Relaxed crystal structures

BaGe3SiO9 (P-6c2), relaxed in r2SCAN:
{"group": "P-6c2", "cell": {"a": 6.7, "c": 9.752}, "sites": [["Ba", "2a", 0, 0, 0], ["Si", "2c", "1/3", "2/3", 0], ["Ge", "6k", 0.4558, 0.0218, 0.25], ["O", "6k", 0.3825, 0.2438, 0.25], ["O", "12l", 0.121, 0.4385, 0.1018]]}

SrTiSi3O9 (P-6c2), relaxed in r2SCAN:
{"group": "P-6c2", "cell": {"a": 6.516, "c": 9.819}, "sites": [["Sr", "2a", 0, 0, 0], ["Ti", "2c", "1/3", "2/3", 0], ["Si", "6k", 0.4383, 0.0429, 0.25], ["O", "6k", 0.4104, 0.279, 0.25], ["O", "12l", 0.0978, 0.4086, 0.1124]]}
